Relaxed structures: I41/a BaWO4(001) on P21/c La2Si2O7(001)

3 cells of BaWO4(001) on 2 of La2Si2O7(001), with [100] along [100]; the film is strained by +4.0% and −3.3% in the plane and −0.4% along its normal. The learned potential PET-MAD placed the film on the substrate, for up to three pairs of terminations. DFT then relaxed up to 6 Å on each side of the interface, with the rest of the substrate held and the rest of the film rigid, and the same atoms of each slab alone.

The interface (18 Ba, 24 La, 156 O, 24 Si and 18 W atoms), relaxed in r2SCAN+rVV10:
240
Lattice="5.4243 0 0 0 17.4915 0 0 0 51.84" pbc="T T F"
O 3.498 3.251 6.667
O 3.498 11.997 6.667
La 1.684 2.153 7.205
La 1.684 10.898 7.205
O 0.544 3.92 7.29
O 0.544 12.666 7.29
Si 4.408 4.219 7.609
O 4.05 5.777 7.645
Si 4.408 12.964 7.609
O 4.05 14.523 7.645
O 1.246 6.981 8.815
O 1.246 15.727 8.815
O 0.098 1.232 8.878
La 4.316 7.543 8.902
O 0.098 9.978 8.878
La 4.316 16.289 8.902
O 2.94 1.236 9.112
O 2.94 9.982 9.112
O 4.152 3.617 9.154
O 4.152 12.363 9.154
Si 4.285 2.062 9.579
Si 4.285 10.808 9.579
Si 1.471 6.635 10.358
Si 1.471 15.381 10.358
O 1.414 5.079 10.829
O 1.414 13.825 10.829
O 2.853 7.35 10.862
O 2.853 16.096 10.862
La 1.464 0.928 11.127
O 0.222 7.448 11.083
La 1.464 9.674 11.127
O 0.222 16.194 11.083
O 4.529 1.913 11.165
O 4.529 10.659 11.165
O 1.965 2.873 12.256
Si 1.575 4.435 12.32
O 1.965 11.619 12.256
Si 1.575 13.181 12.32
La 4.201 7.076 13.007
La 4.201 15.822 13.007
O 2.808 5.109 13.134
O 2.808 13.854 13.134
O 0.219 4.668 13.2
O 0.219 13.414 13.2
O 2.728 0.295 13.297
O 2.728 9.041 13.297
O 0.138 0.736 13.363
O 0.138 9.482 13.363
La 4.169 2.703 13.49
La 4.169 11.449 13.49
Si 1.371 0.062 14.178
O 0.981 7.246 14.241
Si 1.371 8.808 14.178
O 0.981 15.992 14.241
O 3.78 6.428 15.306
O 3.78 15.173 15.306
La 1.494 5.317 15.361
La 1.494 14.063 15.361
O 2.77 3.097 15.497
O 2.77 11.843 15.497
O 1.542 0.685 15.671
O 1.542 9.431 15.671
O 0.181 3.019 15.753
O 0.181 11.764 15.753
Si 1.545 2.225 16.177
Si 1.545 10.971 16.177
Si 4.066 6.52 16.889
Si 4.066 15.266 16.889
O 0.006 5.727 17.313
O 0.006 14.473 17.313
O 4.07 8.061 17.395
O 4.07 16.806 17.395
O 2.841 5.648 17.569
O 2.841 14.394 17.569
La 4.117 3.428 17.704
La 4.117 12.174 17.704
O 1.832 2.318 17.76
O 1.832 11.064 17.76
O 4.63 1.5 18.825
O 4.63 10.246 18.825
Si 4.24 8.684 18.888
Si 4.24 17.43 18.888
La 1.442 6.043 19.575
La 1.442 14.788 19.575
O 0.049 8.01 19.703
O 0.049 16.756 19.703
O 2.884 8.451 19.768
O 2.884 17.197 19.768
O 2.803 3.637 19.931
O 5.393 4.078 19.866
O 2.803 12.383 19.931
O 5.393 12.824 19.866
La 1.41 1.67 20.059
La 1.41 10.415 20.059
Si 4.036 4.304 20.75
O 3.659 5.872 20.799
Si 4.039 13.036 20.775
O 3.644 14.597 20.871
O 1.024 6.633 21.844
La 4.199 7.825 21.851
O 0.981 15.4 21.947
La 4.124 16.588 21.942
O 5.309 1.293 22.02
O 0.025 10.056 22.035
O 2.812 10.131 22.211
O 2.679 1.43 22.294
O 4.168 3.696 22.255
O 4.213 12.397 22.285
Si 4.079 2.139 22.733
Si 4.187 10.832 22.758
Si 1.333 6.668 23.412
Si 1.255 15.431 23.532
O 2.677 7.539 23.765
O 2.608 16.258 23.919
O 0.143 7.645 24.005
O 1.386 5.205 24.082
La 1.42 9.843 24.192
O 1.381 13.933 24.199
O 0.013 16.289 24.183
O 4.332 1.93 24.305
O 4.352 10.449 24.318
La 1.151 1.306 24.381
O 1.668 11.609 25.579
Si 1.106 13.114 25.617
Si 1.455 4.921 25.716
O 1.456 3.294 25.836
La 4.048 7.366 25.79
La 3.885 15.22 25.786
O 4.961 13.182 25.974
O 2.824 5.553 26.298
O 0.22 5.744 26.368
O 2.058 8.831 26.542
O 1.018 0.948 26.717
O 2.081 13.876 26.692
O 3.669 2.379 27.392
O 0.037 15.338 27.612
W 1.918 2.255 27.689
O 4.887 8.557 27.742
Ba 3.497 11.713 27.729
O 2.851 16.129 27.764
W 1.208 8.711 28.144
Ba 4.289 4.762 28.299
O 1.341 3.777 28.444
W 1.58 15.095 28.525
Ba 4.655 0.263 28.765
O 1.439 10.281 28.924
O 1.927 7.376 29.053
O 1.998 1.254 29.183
O 2.159 13.551 29.268
O 1.087 16.067 29.925
O 5.009 2.252 30.627
O 5.126 8.016 30.711
O 3.777 10.588 30.681
O 5.034 13.696 30.749
O 3.689 4.835 30.842
O 3.733 16.391 30.785
Ba 1.718 12.211 31.613
Ba 1.716 0.44 31.745
Ba 1.709 6.469 31.694
W 4.42 9.293 31.719
W 4.447 15.052 31.728
W 4.395 3.473 31.762
O 3.158 2.7 32.742
O 0.282 4.139 32.743
O 3.158 8.53 32.742
O 0.282 9.97 32.743
O 3.158 14.361 32.742
O 0.282 15.8 32.743
O 0.282 1.224 33.894
O 3.157 5.614 33.894
O 0.282 7.054 33.894
O 3.157 11.445 33.894
O 0.282 12.885 33.894
O 3.157 17.275 33.894
W 4.432 0.503 34.915
Ba 1.72 3.419 34.882
W 4.432 6.334 34.915
Ba 1.72 9.249 34.882
W 4.432 12.164 34.915
Ba 1.72 15.08 34.882
O 3.697 1.787 35.912
O 5.166 5.049 35.912
O 3.697 7.617 35.912
O 5.166 10.88 35.912
O 3.697 13.448 35.912
O 5.166 16.71 35.912
O 0.984 1.788 36.982
O 2.455 5.05 36.982
O 0.984 7.618 36.982
O 2.455 10.881 36.982
O 0.984 13.448 36.982
O 2.455 16.711 36.982
W 1.72 0.504 37.979
Ba 4.432 3.419 38.013
W 1.72 6.335 37.979
Ba 4.432 9.25 38.013
W 1.72 12.165 37.979
Ba 4.432 15.08 38.013
O 2.994 1.224 39.001
O 0.446 5.615 39.001
O 2.994 7.054 39.001
O 0.446 11.445 39.001
O 2.994 12.885 39.001
O 0.446 17.276 39.001
O 0.445 2.699 40.151
O 2.994 4.139 40.152
O 0.445 8.53 40.151
O 2.994 9.97 40.152
O 0.445 14.36 40.151
O 2.994 15.8 40.152
Ba 4.433 0.501 41.134
Ba 4.433 6.332 41.134
Ba 4.433 12.162 41.134
W 1.721 3.416 41.171
W 1.721 9.247 41.171
W 1.721 15.077 41.171
O 2.452 2.095 42.13
O 0.98 4.725 42.138
O 2.452 7.926 42.13
O 0.98 10.556 42.138
O 2.452 13.756 42.13
O 0.98 16.387 42.138
O 5.248 2.088 43.241
O 3.602 4.725 43.219
O 5.248 7.919 43.241
O 3.602 10.555 43.219
O 5.248 13.749 43.241
O 3.602 16.386 43.219
W 4.424 3.414 44.153
W 4.424 9.245 44.153
W 4.424 15.075 44.153
Ba 1.718 0.495 44.265
Ba 1.718 6.326 44.265
Ba 1.718 12.156 44.265
O 3.231 2.592 45.164
O 0.183 4.248 45.166
O 3.231 8.423 45.164
O 0.183 10.078 45.166
O 3.231 14.253 45.164
O 0.183 15.909 45.166

The strained slab of I41/a BaWO4(001) alone (18 Ba, 72 O and 18 W atoms), relaxed in r2SCAN+rVV10:
108
Lattice="5.4243 0 0 0 17.4915 0 0 0 30.72" pbc="T T F"
O 0.425 2.556 6.659
O 2.789 4.194 6.659
O 0.424 8.387 6.66
O 2.787 10.027 6.66
O 0.424 14.218 6.659
O 2.787 15.857 6.659
Ba 4.33 0.451 7.553
Ba 4.33 6.281 7.554
Ba 4.33 12.112 7.554
W 1.611 3.368 7.681
W 1.611 9.199 7.681
W 1.611 15.03 7.681
O 2.443 2.049 8.597
O 0.784 4.677 8.615
O 2.443 7.88 8.597
O 0.782 10.506 8.617
O 2.443 13.71 8.596
O 0.783 16.337 8.617
O 5.072 2.056 9.667
O 3.584 4.678 9.665
O 5.072 7.886 9.668
O 3.583 10.509 9.665
O 5.071 13.717 9.667
O 3.583 16.339 9.665
W 4.332 3.37 10.634
W 4.332 9.201 10.634
W 4.332 15.031 10.634
Ba 1.619 0.455 10.68
Ba 1.619 6.286 10.68
Ba 1.619 12.116 10.68
O 3.057 2.651 11.655
O 0.182 4.091 11.656
O 3.057 8.482 11.655
O 0.182 9.921 11.656
O 3.057 14.312 11.655
O 0.182 15.752 11.656
O 0.181 1.176 12.806
O 3.056 5.566 12.806
O 0.181 7.006 12.806
O 3.056 11.397 12.806
O 0.181 12.837 12.806
O 3.056 17.227 12.806
W 4.331 0.455 13.827
Ba 1.619 3.371 13.795
W 4.331 6.285 13.827
Ba 1.619 9.201 13.795
W 4.331 12.116 13.827
Ba 1.619 15.032 13.795
O 3.596 1.739 14.824
O 5.065 5.001 14.824
O 3.596 7.569 14.824
O 5.065 10.832 14.824
O 3.596 13.4 14.824
O 5.065 16.662 14.824
O 0.884 1.739 15.895
O 2.354 5.002 15.895
O 0.884 7.57 15.895
O 2.354 10.832 15.895
O 0.884 13.4 15.895
O 2.354 16.663 15.895
W 1.62 0.456 16.892
Ba 4.331 3.371 16.925
W 1.62 6.286 16.892
Ba 4.331 9.201 16.925
W 1.62 12.117 16.892
Ba 4.331 15.032 16.925
O 2.894 1.176 17.914
O 0.345 5.567 17.913
O 2.894 7.006 17.914
O 0.345 11.397 17.913
O 2.894 12.837 17.914
O 0.345 17.228 17.913
O 0.344 2.651 19.064
O 2.894 4.091 19.064
O 0.344 8.481 19.064
O 2.894 9.922 19.064
O 0.344 14.312 19.064
O 2.894 15.752 19.064
Ba 4.332 0.453 20.046
Ba 4.332 6.283 20.046
Ba 4.332 12.114 20.046
W 1.62 3.368 20.083
W 1.62 9.198 20.083
W 1.62 15.029 20.083
O 2.351 2.047 21.042
O 2.351 7.878 21.042
O 2.351 13.708 21.042
O 0.879 4.677 21.051
O 0.879 10.508 21.051
O 0.879 16.338 21.051
O 3.501 4.676 22.132
O 3.501 10.507 22.132
O 3.501 16.337 22.132
O 5.147 2.04 22.154
O 5.147 7.871 22.154
O 5.147 13.701 22.154
W 4.323 3.366 23.066
W 4.323 9.197 23.066
W 4.323 15.027 23.066
Ba 1.617 0.447 23.177
Ba 1.617 6.278 23.177
Ba 1.617 12.108 23.177
O 3.13 2.544 24.076
O 0.083 4.2 24.078
O 3.13 8.375 24.076
O 0.083 10.03 24.078
O 3.13 14.205 24.076
O 0.083 15.861 24.078

The interface (18 Ba, 24 La, 156 O, 24 Si and 18 W atoms), relaxed in r2SCAN+rVV10:
240
Lattice="5.4243 0 0 0 17.4915 0 0 0 53.76" pbc="T T F"
O 5.419 4.089 7.404
O 5.419 12.835 7.404
O 2.74 3.845 7.573
O 2.74 12.591 7.573
La 1.495 5.597 7.654
La 1.495 14.343 7.654
Si 4.106 4.247 8.302
Si 4.106 12.992 8.302
O 3.914 5.895 8.539
O 3.914 14.64 8.539
O 4.29 3.49 9.736
O 1.218 6.728 9.701
O 4.29 12.236 9.736
O 1.218 15.474 9.701
La 4.183 7.782 9.937
La 4.183 16.528 9.937
O 0.071 1.001 9.99
O 0.071 9.747 9.99
O 3.008 1.152 10.324
O 3.008 9.898 10.324
Si 4.346 2.062 10.508
Si 4.346 10.808 10.508
Si 1.401 6.577 11.307
Si 1.401 15.323 11.307
O 1.389 5.036 11.78
O 2.753 7.328 11.798
O 1.389 13.782 11.78
O 2.753 16.073 11.798
O 0.139 7.409 11.942
O 0.139 16.154 11.942
La 1.412 0.993 12.051
O 4.686 2.287 12.084
La 1.412 9.739 12.051
O 4.686 11.032 12.084
O 1.965 2.873 13.221
O 1.965 11.619 13.221
Si 1.575 4.435 13.285
Si 1.575 13.181 13.285
La 4.201 7.076 13.972
La 4.201 15.822 13.972
O 2.808 5.109 14.099
O 2.808 13.854 14.099
O 0.219 4.668 14.165
O 0.219 13.414 14.165
O 2.728 0.295 14.262
O 0.138 0.736 14.328
O 2.728 9.041 14.262
O 0.138 9.482 14.328
La 4.169 2.703 14.456
La 4.169 11.449 14.456
Si 1.371 0.062 15.143
Si 1.371 8.808 15.143
O 0.981 7.246 15.206
O 0.981 15.992 15.206
La 1.494 5.317 16.326
O 3.78 6.428 16.271
La 1.494 14.063 16.326
O 3.78 15.173 16.271
O 2.77 3.097 16.462
O 2.77 11.843 16.462
O 1.542 0.685 16.636
O 1.542 9.431 16.636
O 0.181 3.019 16.718
O 0.181 11.764 16.718
Si 1.545 2.225 17.142
Si 1.545 10.971 17.142
Si 4.066 6.52 17.854
Si 4.066 15.266 17.854
O 0.006 5.727 18.278
O 0.006 14.473 18.278
O 4.07 8.061 18.36
O 4.07 16.806 18.36
O 2.841 5.648 18.534
O 2.841 14.394 18.534
O 1.832 2.318 18.725
La 4.117 3.428 18.669
O 1.832 11.064 18.725
La 4.117 12.174 18.669
O 4.63 1.5 19.79
O 4.63 10.246 19.79
Si 4.24 8.684 19.853
Si 4.24 17.43 19.853
La 1.442 6.043 20.54
La 1.442 14.788 20.54
O 0.049 8.01 20.668
O 2.884 8.451 20.734
O 0.049 16.756 20.668
O 2.884 17.197 20.734
O 5.393 4.078 20.831
O 5.393 12.824 20.831
O 2.803 3.637 20.897
O 2.803 12.383 20.897
La 1.41 1.67 21.024
La 1.41 10.415 21.024
Si 4.031 4.342 21.701
O 3.635 5.897 21.74
Si 4.038 13.067 21.71
O 3.582 14.609 21.755
O 0.777 15.107 22.897
La 4.136 16.538 22.866
O 2.805 1.398 23.042
O 0.903 6.396 23.034
La 4.255 7.78 22.975
O 0.007 1.39 23.054
O 0.167 10.094 23.056
O 4.157 3.732 23.224
O 4.26 12.477 23.229
O 2.999 10.146 23.376
Si 4.115 2.169 23.621
Si 4.372 10.934 23.729
Si 1.119 15.486 24.421
Si 1.283 6.724 24.584
O 2.516 16.288 24.565
O 2.667 7.572 24.708
O 0.026 16.602 24.898
La 1.45 0.964 24.988
O 0.196 7.865 25.06
O 4.029 1.884 25.215
La 1.605 9.744 25.265
O 4.715 10.901 25.326
O 1.001 14.209 25.439
O 1.258 5.418 25.56
O 1.216 2.834 26.28
O 2.198 12.242 26.508
Si 1.418 4.381 26.802
Si 1.929 13.846 26.751
La 4.594 12.656 26.869
O 3.322 14.613 26.934
La 4.303 2.645 27.352
O 2.875 4.482 27.478
O 2.007 9.222 27.681
O 0.207 4.495 27.878
O 0.889 14.087 28.005
O 4.672 8.282 28.381
O 0.025 0.606 28.515
O 2.685 1.592 28.786
W 0.958 8.364 28.85
O 0.243 11.714 28.889
O 3.057 12.993 29.136
Ba 4.022 5.846 29.232
O 1.492 6.728 29.249
Ba 4.088 15.664 29.441
W 1.282 1.048 29.723
W 1.357 12.864 29.775
Ba 3.697 10.317 29.918
O 0.938 9.274 30.369
O 1.814 17.048 30.546
O 0.578 14.223 30.641
O 0.627 2.338 30.743
O 1.85 11.797 31.123
O 3.325 8.26 31.797
O 4.594 17.35 31.827
O 3.227 2.46 31.904
O 4.646 5.701 31.885
O 3.303 14.264 31.903
O 4.626 11.559 31.952
Ba 1.174 3.943 32.843
Ba 1.207 15.751 32.847
W 3.943 1.164 32.864
W 3.952 7.002 32.897
Ba 1.219 10.007 32.946
W 3.91 12.903 32.882
O 2.658 0.477 33.895
O 5.207 1.916 33.895
O 2.658 6.307 33.895
O 5.207 7.747 33.895
O 2.658 12.138 33.895
O 5.207 13.577 33.895
O 2.657 3.392 35.046
O 5.207 4.832 35.046
O 2.657 9.222 35.046
O 5.207 10.662 35.046
O 2.657 15.053 35.046
O 5.207 16.493 35.046
Ba 1.22 1.196 36.034
Ba 1.22 7.027 36.034
Ba 1.22 12.857 36.034
W 3.932 4.111 36.067
W 3.932 9.941 36.067
W 3.932 15.772 36.067
O 4.666 2.827 37.064
O 3.197 5.395 37.064
O 4.666 8.657 37.064
O 3.197 11.225 37.064
O 4.666 14.488 37.064
O 3.197 17.056 37.064
O 1.955 2.827 38.134
O 0.485 5.395 38.134
O 1.955 8.658 38.134
O 0.485 11.226 38.134
O 1.955 14.489 38.134
O 0.485 17.056 38.134
W 1.22 4.112 39.131
W 1.22 9.942 39.131
W 1.22 15.773 39.131
Ba 3.932 1.196 39.165
Ba 3.932 7.027 39.165
Ba 3.932 12.857 39.165
O 5.37 3.392 40.153
O 2.495 4.832 40.153
O 5.37 9.223 40.153
O 2.495 10.662 40.153
O 5.37 15.053 40.153
O 2.495 16.493 40.153
O 5.369 0.476 41.304
O 2.495 1.917 41.304
O 5.369 6.307 41.304
O 2.495 7.747 41.304
O 5.369 12.137 41.304
O 2.495 13.578 41.304
W 1.221 1.193 42.323
Ba 3.933 4.109 42.286
W 1.221 7.024 42.323
Ba 3.933 9.939 42.286
W 1.221 12.854 42.323
Ba 3.933 15.77 42.286
O 0.48 2.503 43.291
O 1.952 5.703 43.282
O 0.48 8.333 43.291
O 1.952 11.534 43.282
O 0.48 14.164 43.291
O 1.952 17.364 43.282
O 3.102 2.502 44.371
O 4.748 5.696 44.393
O 3.102 8.332 44.371
O 4.748 11.527 44.393
O 3.102 14.163 44.371
O 4.748 17.357 44.393
W 3.924 1.192 45.305
W 3.924 7.022 45.305
W 3.924 12.853 45.305
Ba 1.218 4.103 45.417
Ba 1.218 9.934 45.417
Ba 1.218 15.764 45.417
O 2.731 0.37 46.316
O 5.108 2.025 46.318
O 2.731 6.2 46.316
O 5.108 7.856 46.318
O 2.731 12.031 46.316
O 5.108 13.686 46.318
